Relaxed structures: In0.3125Ga0.6875As0.25Sb0.75/GaAs0.3125Sb0.6875 on GaAs0.3125Sb0.6875(001)

Each layer is strained to the substrate's lattice, and an alloy is one quasirandom cell.

Bulk In0.3125Ga0.6875As0.25Sb0.75, strained in its (001) plane (4 As, 11 Ga, 5 In and 12 Sb atoms), relaxed in r2SCAN+rVV10:
32
Lattice="8.4372 0 0 0 8.4372 0 0 0 12.5624" pbc="T T T"
Ga 4.225 4.123 0.59
Ga 8.424 4.235 0.669
Ga 4.238 0.06 0.779
In 8.412 8.427 0.9
Sb 2.127 4.203 2.143
As 2.247 0.023 2.215
Sb 6.303 4.292 2.24
As 6.187 8.37 2.316
In 2.164 2.036 3.844
In 2.162 6.409 3.811
Ga 6.256 6.439 3.845
In 6.285 2.02 3.876
Sb 8.364 6.471 5.453
Sb 0.027 1.971 5.556
Sb 4.274 6.366 5.586
Sb 4.205 2.088 5.686
Ga 4.233 4.249 7.116
In 8.425 4.236 7.099
Ga 0.09 8.427 7.237
Ga 4.138 8.42 7.229
As 2.131 0.004 8.697
Sb 6.319 0.008 8.703
Sb 2.212 4.218 8.749
Sb 6.227 4.193 8.775
Ga 2.222 2.002 10.238
Ga 6.302 6.345 10.233
Ga 2.149 6.441 10.151
Ga 6.204 2.07 10.318
Sb 8.434 2.128 11.704
Sb 0.023 6.315 11.678
As 4.215 2.031 11.792
Sb 4.208 6.377 11.772

A superlattice of the two layers (15 As, 39 Ga, 9 In and 33 Sb atoms), relaxed in r2SCAN:
96
Lattice="8.4372 0 0 0 8.4372 0 0 0 36.7417" pbc="T T T"
Ga 8.417 4.246 0.565
Ga 4.237 4.35 0.66
Ga 4.244 8.318 0.817
In 8.41 8.405 0.78
Sb 2.082 4.247 2.112
Sb 6.351 4.332 2.232
As 2.208 8.4 2.177
As 6.228 8.314 2.29
In 2.171 2.028 3.754
In 6.284 2.008 3.801
In 2.103 6.404 3.833
Ga 6.313 6.436 3.866
Sb 0.033 1.964 5.487
Sb 4.274 6.36 5.54
Sb 8.36 6.469 5.516
Sb 4.202 2.086 5.617
Ga 4.234 4.241 7.071
In 8.425 4.196 7.084
Ga 0.092 0.023 7.226
Ga 4.137 8.423 7.176
As 2.142 0.014 8.665
Sb 6.309 0.02 8.67
Sb 2.221 4.209 8.718
Sb 6.219 4.184 8.747
Ga 2.153 6.442 10.113
Ga 2.229 2.002 10.212
Ga 6.297 6.349 10.195
Ga 6.194 2.068 10.294
Sb 0.023 6.316 11.64
Sb 8.434 2.128 11.668
Sb 4.206 6.383 11.748
As 4.212 2.026 11.768
Ga 4.223 4.117 13.113
Ga 8.425 4.234 13.196
Ga 4.235 0.068 13.332
In 8.417 8.428 13.428
Sb 2.13 4.19 14.669
As 2.235 0.038 14.77
Sb 6.297 4.283 14.756
As 6.201 8.381 14.858
In 2.181 6.398 16.328
In 2.132 2.049 16.413
In 6.306 2.032 16.425
Ga 6.256 6.427 16.353
Sb 8.366 6.394 17.939
Sb 4.29 6.368 18.106
Sb 0.01 2.052 18.168
Sb 4.209 2.076 18.22
Ga 8.416 4.295 19.506
Ga 4.237 4.249 19.642
Ga 0.066 8.359 19.699
Ga 4.141 8.411 19.775
Sb 2.064 4.267 21.096
Sb 6.373 4.255 21.151
As 2.074 8.382 21.165
Sb 6.352 8.407 21.233
Ga 2.005 2.032 22.525
Ga 6.451 2.143 22.683
Ga 2.092 6.393 22.666
Ga 6.338 6.301 22.789
Sb 4.183 2.12 24.03
As 0.055 2.118 24.066
As 0.034 6.324 24.095
As 4.18 6.314 24.077
Ga 0.018 0.004 25.407
Ga 0.098 4.224 25.479
Ga 4.11 4.301 25.533
Ga 4.211 8.35 25.459
As 2.095 4.235 26.964
Sb 6.332 4.23 26.989
Sb 2.101 8.43 26.98
Sb 6.343 8.427 26.967
Ga 2.107 2.218 28.411
Ga 2.097 6.227 28.424
Ga 6.327 2.092 28.528
Ga 6.34 6.346 28.546
Sb 0.04 2.115 30.039
Sb 4.174 2.107 30.029
Sb 0.045 6.319 30.035
Sb 4.174 6.33 30.036
Ga 4.08 0.006 31.628
Ga 0.005 4.231 31.58
Ga 4.212 4.211 31.568
Ga 0.132 8.421 31.599
Sb 6.342 8.427 33.03
Sb 2.113 4.216 33.12
Sb 6.323 4.232 33.101
As 2.087 8.43 33.126
Ga 2.038 2.014 34.578
Ga 6.419 2.086 34.58
Ga 2.118 6.411 34.598
Ga 6.309 6.358 34.638
As 8.434 6.295 35.934
As 8.428 2.141 35.987
As 4.214 6.386 36.01
Sb 4.245 2.066 36.061
